Relaxed structures from a DFT study of Ti(CH3CH(CH3)O)2 adsorbed on Al-terminated γ-TiAl(110)

They can include metastable forms and reference structures, such as a clean host or a free molecule. Learned potentials proposed many of the starting structures, and made any amorphous part.

A slab (Al48C6H14O2Ti37, net moment 0.3 μB), relaxed in rev-vdW-DF2 with the first 48 atoms held:
107
Lattice="12.1905 0 0 -4.0635 11.2331 0 0 0 27.5" pbc="T T F"
Al 0 1.404 6
Al 4.064 1.404 6
Al 8.127 1.404 6
Al 0 4.212 6
Al 4.064 4.212 6
Al 8.127 4.212 6
Al 0 7.021 6
Al 4.064 7.021 6
Al 8.127 7.021 6
Al 0 9.829 6
Al 4.064 9.829 6
Al 8.127 9.829 6
Ti 2.032 0 7.404
Ti 6.095 0 7.404
Ti 10.159 0 7.404
Ti 2.032 2.808 7.404
Ti 6.095 2.808 7.404
Ti 10.159 2.808 7.404
Ti -2.032 5.617 7.404
Ti 2.032 5.617 7.404
Ti 6.095 5.617 7.404
Ti -2.032 8.425 7.404
Ti 2.032 8.425 7.404
Ti 6.095 8.425 7.404
Al 0 1.404 8.808
Al 4.064 1.404 8.808
Al 8.127 1.404 8.808
Al 0 4.212 8.808
Al 4.064 4.212 8.808
Al 8.127 4.212 8.808
Al 0 7.021 8.808
Al 4.064 7.021 8.808
Al 8.127 7.021 8.808
Al 0 9.829 8.808
Al 4.064 9.829 8.808
Al 8.127 9.829 8.808
Ti 2.032 0 10.212
Ti 6.095 0 10.212
Ti 10.159 0 10.212
Ti 2.032 2.808 10.212
Ti 6.095 2.808 10.212
Ti 10.159 2.808 10.212
Ti -2.032 5.617 10.212
Ti 2.032 5.617 10.212
Ti 6.095 5.617 10.212
Ti -2.032 8.425 10.212
Ti 2.032 8.425 10.212
Ti 6.095 8.425 10.212
Al 0 1.405 11.625
Al 4.059 1.4 11.634
Al 8.132 1.402 11.634
Al 0.002 4.215 11.635
Al 4.064 4.213 11.628
Al 8.123 4.213 11.634
Al 0.002 7.013 11.632
Al 4.055 7.026 11.63
Al 8.127 7.012 11.637
Al -0.004 9.837 11.631
Al 4.065 9.836 11.64
Al 8.137 9.826 11.63
Ti 2.034 2.808 13.032
Ti 6.091 2.806 13.038
Ti 10.161 2.808 13.04
Ti -1.997 8.425 13.036
Ti 1.989 8.425 13.04
Ti -2.031 5.618 13.055
Ti 2.058 5.625 13.063
Ti 6.068 5.629 13.056
Ti 6.107 8.425 13.063
Ti -2.065 11.222 13.068
Ti 2.029 11.232 13.051
Ti 6.128 11.219 13.059
Al 0.005 1.433 14.337
Al 4.06 4.186 14.345
Al 4.054 1.396 14.354
Al 8.127 1.405 14.356
Al 0.007 4.218 14.355
Al 8.126 4.21 14.357
Al 0.01 7.014 14.375
Al 8.159 6.994 14.366
Al -0.01 9.836 14.37
Al 4.027 9.859 14.366
Al 3.996 6.998 14.468
Al 8.201 9.843 14.507
Ti 6.075 8.429 15.659
O 4.6 7.257 16.271
O 7.518 9.606 16.294
H 2.809 8.027 16.953
H -2.108 9.064 16.993
H 1.171 0.289 17.102
H 2.775 5.559 17.223
C 3.695 7.511 17.377
H 11.697 0.649 17.649
H 9.012 7.778 17.602
C 8.127 9.768 17.605
C -2.876 8.827 17.746
C -3.687 11.228 17.807
H 4.652 9.395 17.895
C 3.273 6.183 17.98
H 7.35 9.492 18.343
H 4.15 5.638 18.361
C 4.383 8.435 18.371
H -2.431 8.93 18.747
H 0.749 0.148 18.831
H 2.57 6.348 18.809
H 5.293 7.958 18.774
H 3.717 8.667 19.215

A slab (Al48C6H14O2Ti37, net moment 0.3 μB), relaxed in rev-vdW-DF2 with the first 48 atoms held:
107
Lattice="12.1905 0 0 -4.0635 11.2331 0 0 0 27.5" pbc="T T F"
Al 0 1.404 6
Al 4.064 1.404 6
Al 8.127 1.404 6
Al 0 4.212 6
Al 4.064 4.212 6
Al 8.127 4.212 6
Al 0 7.021 6
Al 4.064 7.021 6
Al 8.127 7.021 6
Al 0 9.829 6
Al 4.064 9.829 6
Al 8.127 9.829 6
Ti 2.032 0 7.404
Ti 6.095 0 7.404
Ti 10.159 0 7.404
Ti 2.032 2.808 7.404
Ti 6.095 2.808 7.404
Ti 10.159 2.808 7.404
Ti -2.032 5.617 7.404
Ti 2.032 5.617 7.404
Ti 6.095 5.617 7.404
Ti -2.032 8.425 7.404
Ti 2.032 8.425 7.404
Ti 6.095 8.425 7.404
Al 0 1.404 8.808
Al 4.064 1.404 8.808
Al 8.127 1.404 8.808
Al 0 4.212 8.808
Al 4.064 4.212 8.808
Al 8.127 4.212 8.808
Al 0 7.021 8.808
Al 4.064 7.021 8.808
Al 8.127 7.021 8.808
Al 0 9.829 8.808
Al 4.064 9.829 8.808
Al 8.127 9.829 8.808
Ti 2.032 0 10.212
Ti 6.095 0 10.212
Ti 10.159 0 10.212
Ti 2.032 2.808 10.212
Ti 6.095 2.808 10.212
Ti 10.159 2.808 10.212
Ti -2.032 5.617 10.212
Ti 2.032 5.617 10.212
Ti 6.095 5.617 10.212
Ti -2.032 8.425 10.212
Ti 2.032 8.425 10.212
Ti 6.095 8.425 10.212
Al 0.003 1.406 11.635
Al 4.062 1.402 11.627
Al 8.125 1.398 11.635
Al 0.002 4.219 11.635
Al 4.065 4.215 11.627
Al 8.124 4.211 11.635
Al -0.003 7.014 11.639
Al 4.075 7.021 11.635
Al 8.123 7.012 11.63
Al -0.011 9.83 11.635
Al 4.066 9.836 11.639
Al 8.131 9.839 11.63
Ti 2.022 2.825 13.033
Ti 6.105 2.793 13.032
Ti 10.159 2.809 13.047
Ti -2.074 8.425 13.039
Ti 2.032 8.426 13.039
Ti 6.138 8.426 13.038
Ti 10.168 -0.001 13.051
Ti 2.058 5.638 13.06
Ti 6.075 5.626 13.066
Ti 10.149 5.619 13.051
Ti -2.01 11.225 13.066
Ti 2.006 11.213 13.059
Al 4.051 1.429 14.33
Al 4.076 4.19 14.331
Al 0.009 1.408 14.359
Al 8.13 1.399 14.361
Al -0.003 4.219 14.361
Al 8.118 4.21 14.359
Al -0.043 7.007 14.375
Al 8.116 7.014 14.376
Al 4.106 9.845 14.374
Al 8.138 9.837 14.376
Al 4.161 7.018 14.503
Al -0.098 9.834 14.503
Ti 2.031 8.427 15.643
O 3.457 7.207 16.282
O 0.609 9.649 16.283
H 4.867 0.414 16.747
H 3.286 5.211 16.765
H 5.596 5.983 17.268
C 3.441 6.175 17.296
C 0.638 10.69 17.288
H -1.515 10.91 17.261
H 1.318 6.435 17.68
H 2.758 10.41 17.673
C 4.79 6.158 17.995
C -0.709 10.732 17.988
C 2.27 6.404 18.238
C 1.807 10.457 18.231
H 4.974 7.12 18.497
H -0.905 9.778 18.501
H 3.336 0.31 18.732
H 4.82 5.355 18.747
H 2.395 7.345 18.795
H 1.671 9.523 18.798
H 5.952 0.051 18.951
H 2.198 5.583 18.966

A slab (Al48C6H14O2Ti37, net moment 0.3 μB), relaxed in rev-vdW-DF2 with the first 48 atoms held:
107
Lattice="12.1905 0 0 -4.0635 11.2331 0 0 0 27.5" pbc="T T F"
Al 0 1.404 6
Al 4.064 1.404 6
Al 8.127 1.404 6
Al 0 4.212 6
Al 4.064 4.212 6
Al 8.127 4.212 6
Al 0 7.021 6
Al 4.064 7.021 6
Al 8.127 7.021 6
Al 0 9.829 6
Al 4.064 9.829 6
Al 8.127 9.829 6
Ti 2.032 0 7.404
Ti 6.095 0 7.404
Ti 10.159 0 7.404
Ti 2.032 2.808 7.404
Ti 6.095 2.808 7.404
Ti 10.159 2.808 7.404
Ti -2.032 5.617 7.404
Ti 2.032 5.617 7.404
Ti 6.095 5.617 7.404
Ti -2.032 8.425 7.404
Ti 2.032 8.425 7.404
Ti 6.095 8.425 7.404
Al 0 1.404 8.808
Al 4.064 1.404 8.808
Al 8.127 1.404 8.808
Al 0 4.212 8.808
Al 4.064 4.212 8.808
Al 8.127 4.212 8.808
Al 0 7.021 8.808
Al 4.064 7.021 8.808
Al 8.127 7.021 8.808
Al 0 9.829 8.808
Al 4.064 9.829 8.808
Al 8.127 9.829 8.808
Ti 2.032 0 10.212
Ti 6.095 0 10.212
Ti 10.159 0 10.212
Ti 2.032 2.808 10.212
Ti 6.095 2.808 10.212
Ti 10.159 2.808 10.212
Ti -2.032 5.617 10.212
Ti 2.032 5.617 10.212
Ti 6.095 5.617 10.212
Ti -2.032 8.425 10.212
Ti 2.032 8.425 10.212
Ti 6.095 8.425 10.212
Al 0.002 1.403 11.637
Al 4.063 1.402 11.627
Al 8.125 1.403 11.634
Al 0.002 4.214 11.634
Al 4.064 4.215 11.627
Al 8.125 4.214 11.637
Al -0.001 7.013 11.638
Al 4.074 7.024 11.628
Al 8.123 7.013 11.634
Al -0.01 9.826 11.628
Al 4.065 9.836 11.638
Al 8.13 9.836 11.634
Ti 2.029 2.813 13.032
Ti 6.098 2.804 13.032
Ti 10.159 2.808 13.049
Ti -2.068 8.425 13.042
Ti 6.13 8.424 13.043
Ti -2.033 5.618 13.056
Ti 2.056 5.628 13.052
Ti 6.068 5.628 13.067
Ti 2.032 8.425 13.057
Ti -2.006 11.222 13.066
Ti 2.007 11.222 13.052
Ti 6.097 11.232 13.056
Al 4.064 1.424 14.341
Al 4.062 4.193 14.342
Al 0.008 1.403 14.359
Al 8.121 1.407 14.358
Al 0.006 4.209 14.358
Al 8.119 4.214 14.359
Al -0.03 6.991 14.367
Al 8.114 7.015 14.377
Al 8.14 9.835 14.377
Al 4.093 9.859 14.368
Al 4.108 6.998 14.475
Al -0.047 9.852 14.471
Ti 2.029 8.426 15.665
O 3.526 7.281 16.287
O 0.528 9.568 16.286
H 5.406 7.908 16.864
H -1.352 8.931 16.85
H 2.818 0.161 17.109
H 5.269 5.448 17.154
C 4.508 7.468 17.344
C -0.464 9.386 17.335
C 4.857 6.11 17.93
H 0.36 7.465 17.935
H 3.695 9.403 17.91
C -0.833 10.747 17.898
H 4.118 0.004 18.328
H 3.96 5.636 18.358
C 0.073 8.43 18.387
C 3.969 8.442 18.378
H 5.61 6.222 18.724
H -1.593 10.639 18.687
H 3.087 8.02 18.884
H 0.944 8.867 18.898
H -0.699 8.223 19.143
H 4.734 8.652 19.14

A slab (Al48C6H14O2Ti37, net moment 0.3 μB), relaxed in rev-vdW-DF2 with the first 48 atoms held:
107
Lattice="12.1905 0 0 -4.0635 11.2331 0 0 0 27.5" pbc="T T F"
Al 0 1.404 6
Al 4.064 1.404 6
Al 8.127 1.404 6
Al 0 4.212 6
Al 4.064 4.212 6
Al 8.127 4.212 6
Al 0 7.021 6
Al 4.064 7.021 6
Al 8.127 7.021 6
Al 0 9.829 6
Al 4.064 9.829 6
Al 8.127 9.829 6
Ti 2.032 0 7.404
Ti 6.095 0 7.404
Ti 10.159 0 7.404
Ti 2.032 2.808 7.404
Ti 6.095 2.808 7.404
Ti 10.159 2.808 7.404
Ti -2.032 5.617 7.404
Ti 2.032 5.617 7.404
Ti 6.095 5.617 7.404
Ti -2.032 8.425 7.404
Ti 2.032 8.425 7.404
Ti 6.095 8.425 7.404
Al 0 1.404 8.808
Al 4.064 1.404 8.808
Al 8.127 1.404 8.808
Al 0 4.212 8.808
Al 4.064 4.212 8.808
Al 8.127 4.212 8.808
Al 0 7.021 8.808
Al 4.064 7.021 8.808
Al 8.127 7.021 8.808
Al 0 9.829 8.808
Al 4.064 9.829 8.808
Al 8.127 9.829 8.808
Ti 2.032 0 10.212
Ti 6.095 0 10.212
Ti 10.159 0 10.212
Ti 2.032 2.808 10.212
Ti 6.095 2.808 10.212
Ti 10.159 2.808 10.212
Ti -2.032 5.617 10.212
Ti 2.032 5.617 10.212
Ti 6.095 5.617 10.212
Ti -2.032 8.425 10.212
Ti 2.032 8.425 10.212
Ti 6.095 8.425 10.212
Al -0.004 1.407 11.636
Al 4.066 1.407 11.634
Al 8.128 1.407 11.627
Al 0.002 4.205 11.641
Al 4.066 4.204 11.63
Al 8.118 4.214 11.634
Al 0.009 7.02 11.635
Al 4.06 7.03 11.63
Al 8.125 7.029 11.639
Al -0.001 9.828 11.626
Al 4.061 9.827 11.634
Al 8.131 9.827 11.636
Ti 6.095 0.001 13.026
Ti 10.157 0.004 13.042
Ti -2.033 5.617 13.041
Ti 2.074 5.617 13.039
Ti 6.051 5.619 13.037
Ti -2.03 11.231 13.041
Ti 2.036 2.81 13.051
Ti 6.121 2.82 13.065
Ti 10.132 2.829 13.063
Ti -2.006 8.407 13.06
Ti 2.004 8.415 13.066
Ti 6.091 8.426 13.051
Al 8.115 1.378 14.336
Al 0.011 9.859 14.333
Al 0.004 1.407 14.361
Al 4.072 1.41 14.352
Al 0.042 4.197 14.377
Al 4.073 4.206 14.375
Al 4.054 7.029 14.375
Al 8.085 7.039 14.373
Al 4.054 9.825 14.352
Al 8.124 9.829 14.361
Al 8.029 4.213 14.5
Al 0.096 7.024 14.505
Ti 10.158 5.616 15.645
O 8.729 4.401 16.281
O -0.615 6.844 16.284
H -0.855 8.843 16.729
H 8.855 2.408 16.786
H 6.557 3.23 17.262
C 8.715 3.38 17.306
C -0.668 7.896 17.279
H 1.479 8.16 17.255
H 10.84 3.604 17.703
H 9.406 7.573 17.662
C 7.361 3.396 17.994
C 0.675 7.974 17.982
C -1.835 7.646 18.221
C 9.883 3.596 18.254
H 7.192 4.366 18.486
H 0.89 7.029 18.506
H 0.674 8.793 18.716
H 7.31 2.6 18.753
H 9.772 4.545 18.801
H -1.68 6.72 18.798
H -1.936 8.478 18.933
H 9.933 2.781 18.992

A slab (Al48C6H14O2Ti37, net moment 0.3 μB), relaxed in rev-vdW-DF2 with the first 48 atoms held:
107
Lattice="12.1905 0 0 -4.0635 11.2331 0 0 0 27.5" pbc="T T F"
Al 0 1.404 6
Al 4.064 1.404 6
Al 8.127 1.404 6
Al 0 4.212 6
Al 4.064 4.212 6
Al 8.127 4.212 6
Al 0 7.021 6
Al 4.064 7.021 6
Al 8.127 7.021 6
Al 0 9.829 6
Al 4.064 9.829 6
Al 8.127 9.829 6
Ti 2.032 0 7.404
Ti 6.095 0 7.404
Ti 10.159 0 7.404
Ti 2.032 2.808 7.404
Ti 6.095 2.808 7.404
Ti 10.159 2.808 7.404
Ti -2.032 5.617 7.404
Ti 2.032 5.617 7.404
Ti 6.095 5.617 7.404
Ti -2.032 8.425 7.404
Ti 2.032 8.425 7.404
Ti 6.095 8.425 7.404
Al 0 1.404 8.808
Al 4.064 1.404 8.808
Al 8.127 1.404 8.808
Al 0 4.212 8.808
Al 4.064 4.212 8.808
Al 8.127 4.212 8.808
Al 0 7.021 8.808
Al 4.064 7.021 8.808
Al 8.127 7.021 8.808
Al 0 9.829 8.808
Al 4.064 9.829 8.808
Al 8.127 9.829 8.808
Ti 2.032 0 10.212
Ti 6.095 0 10.212
Ti 10.159 0 10.212
Ti 2.032 2.808 10.212
Ti 6.095 2.808 10.212
Ti 10.159 2.808 10.212
Ti -2.032 5.617 10.212
Ti 2.032 5.617 10.212
Ti 6.095 5.617 10.212
Ti -2.032 8.425 10.212
Ti 2.032 8.425 10.212
Ti 6.095 8.425 10.212
Al 0.005 1.402 11.634
Al 4.063 1.405 11.625
Al 8.123 1.4 11.635
Al -0.004 4.213 11.634
Al 4.066 4.215 11.635
Al 8.127 4.212 11.628
Al 0 7.012 11.637
Al 4.066 7.013 11.632
Al 8.118 7.025 11.63
Al 0.009 9.826 11.63
Al 4.059 9.837 11.631
Al 8.129 9.836 11.64
Ti 2.034 2.808 13.04
Ti 6.097 2.807 13.032
Ti 10.155 2.806 13.038
Ti 2.067 8.425 13.036
Ti 6.053 8.425 13.04
Ti 2.032 5.618 13.055
Ti 6.121 5.625 13.063
Ti 10.132 5.63 13.056
Ti -2.02 8.425 13.063
Ti -1.999 11.219 13.059
Ti 1.998 11.222 13.068
Ti 6.093 11.232 13.051
Al 4.068 1.433 14.337
Al 8.124 4.186 14.345
Al 0 1.405 14.356
Al 8.117 1.396 14.354
Al -0.001 4.21 14.357
Al 4.071 4.218 14.355
Al 0.032 6.994 14.367
Al 4.073 7.014 14.375
Al 4.054 9.836 14.37
Al 8.09 9.859 14.366
Al 8.059 6.998 14.468
Al 0.073 9.844 14.508
Ti -2.053 8.428 15.66
O 8.661 7.257 16.271
O -0.613 9.607 16.294
H 6.868 8.027 16.947
H 1.968 9.155 17
H 5.159 0.347 17.122
H 6.835 5.559 17.221
C 7.753 7.513 17.374
H 0.941 7.827 17.594
C -0.015 9.784 17.607
H 3.48 0.645 17.657
C 1.205 8.885 17.747
C 4.371 0.022 17.819
H 8.708 9.398 17.892
C 7.33 6.185 17.978
H -0.784 9.475 18.341
H 8.207 5.642 18.364
C 8.437 8.439 18.369
H 4.731 0.183 18.847
H 6.624 6.351 18.805
H -2.845 7.963 18.776
H 1.641 8.996 18.751
H 7.768 8.673 19.21
